Crystal record: Ta5Nb3Pt2 (Amm2)

Ta5Nb3Pt2 was built from Nb4Au (Fmmm; itself a constructed crystal) by replacing Au by Pt, then replacing 62.5% of the Nb by Ta in an ordered pattern.

r2SCAN: meta-GGA DFT, gave the structure
HSE06: hybrid DFT, relaxed for itself
PBEsol: plane-wave DFT, relaxed for itself

Computing times, on virtual CPUs of a shared AMD EPYC server
Method | k-points | One run
r2SCAN | 9×7×7 | 2.9 min on 1 CPU
PBEsol | 9×7×7 | 2.2 min on 1 CPU
r2SCAN+D3(BJ)+SOC | 9×7×7 | 1.8 min on 4 CPUs
HSE06 | 9×7×7 | 76 s on 16 CPUs
One run is the wall time to compute the 10-atom cell from scratch, at fixed geometry with those k-points, plus any analysis of its bands, orbitals and charges, which differs between methods.

HSE06 tends to make a metal's bands too wide and its moments too large, so a GGA is often nearer to measurement. The density of states is a broadened average over interpolated bands, and can be 20% or more from the value at the Fermi level itself.

Formation energy (eV/atom): r2SCAN gives −0.239, HSE06 gives −0.277, PBEsol gives −0.223
Volume per atom (Å³): r2SCAN gives 17.42, HSE06 gives 17.36, PBEsol gives 17.03
Bulk modulus (GPa): PBEsol gives 215
Density of states within 0.4 eV of E_F (states/eV per atom): r2SCAN gives 0.99, HSE06 gives 0.83, PBEsol gives 1.02
Shear modulus (GPa): PBEsol gives 56
Debye temperature from elasticity (K): PBEsol gives 250

It has no band gap in r2SCAN, and the states at the Fermi level are mainly Ta d and Nb d. It has none in HSE06 either.

At 0 K, r2SCAN finds no imaginary vibration at the zone centre. Its r2SCAN energy of mixing from Nb4Pt and Ta4Pt in the Fmmm structure is +4 meV/atom.

The crystal is orthorhombic (Amm2). Its primitive cell in fractional coordinates:
a, b, c = 3.554, 4.377, 11.408 Å; α, β, γ = 78.94°, 90°, 90°
Ta 0.5 0.6963 0.6073
Ta 0.5 0.3032 0.3936
Ta 0.5 0.9063 0.1874
Ta 0 0.5935 0.8131
Ta 0.5 0.0941 0.8118
Nb 0 0.1961 0.6078
Nb 0 0.8034 0.3933
Nb 0 0.4062 0.1876
Pt 0 0.0001 0.9997
Pt 0.5 0.5008 0.9984